Relaxed point defects in YVO4 (I41/amd)

Each is one defect in a periodic cell, named by the atoms that it adds and removes. Nearby atoms may have rearranged, and its site needn't be the most stable one. Unless it was free, the lattice is the bulk crystal's, which may come from another functional.

One O vacancy (O47V12Y12, net moment 2 μB), relaxed in r2SCAN+U:
71
Lattice="-7.1285 7.1285 0 3.5643 -3.5643 -9.4326 -17.8214 3.5643 3.1442" pbc="T T T"
V 0.02 -1.732 -8.686
Y -3.571 1.858 -8.695
O -3.569 -0.411 -8.167
O -7.101 -0.446 -7.552
O -0.003 -0.419 -7.602
O -7.084 4.084 -7.59
V -3.566 -1.73 -7.09
Y -7.141 1.84 -7.1
O -9.398 1.83 -6.604
O -12.029 1.896 -6.62
O -4.887 1.867 -6.628
O -2.265 1.868 -6.626
O -19.135 5.386 -6.008
O -16.502 5.403 -5.994
O -12.007 5.389 -5.985
O -9.377 5.394 -6.019
Y 0.051 -1.745 -5.538
V -10.719 1.843 -5.517
V -3.577 1.831 -5.531
Y -14.254 5.512 -5.497
O -14.24 0.56 -5.271
O -7.141 0.537 -5.051
O -7.153 3.142 -5.042
O -10.737 0.52 -4.442
O -3.583 0.508 -4.449
O -10.703 3.142 -4.414
O -3.58 3.124 -4.422
Y -17.834 5.393 -3.975
Y -10.687 5.385 -3.956
V -14.241 1.579 -3.852
V -7.151 1.847 -3.937
O -15.56 5.326 -3.495
O -12.96 5.333 -3.492
O -8.453 5.334 -3.512
O -5.822 5.324 -3.442
O -5.833 1.844 -2.858
O -8.458 1.836 -2.85
O -12.911 1.849 -2.687
O -15.585 1.884 -2.742
Y -3.574 1.835 -2.391
V -7.157 5.312 -2.405
V -14.26 5.365 -2.374
Y -10.746 1.824 -2.336
O -17.844 4.069 -1.935
O -10.697 4.076 -1.872
O -17.798 6.689 -1.931
O -10.693 6.703 -1.911
O -7.16 6.654 -1.367
O -7.164 4.04 -1.259
O -14.26 6.705 -1.324
O -14.249 4.105 -1.238
V -17.823 5.377 -0.853
Y -14.257 1.84 -0.805
Y -7.133 1.819 -0.787
V -10.701 5.399 -0.803
O -9.384 1.74 -0.264
O -4.864 1.807 -0.338
O -2.23 1.876 -0.349
O -11.994 1.743 -0.187
O -19.138 5.389 0.241
O -16.511 5.366 0.248
O -12.01 5.405 0.3
O -9.391 5.396 0.286
Y -14.257 5.409 0.775
V -17.797 8.873 0.858
O -14.246 7.654 1.235
O -14.271 3.155 1.266
O -21.391 7.643 1.258
O -17.803 7.609 2.062
Y -17.821 5.285 2.216
V -21.382 8.96 2.338
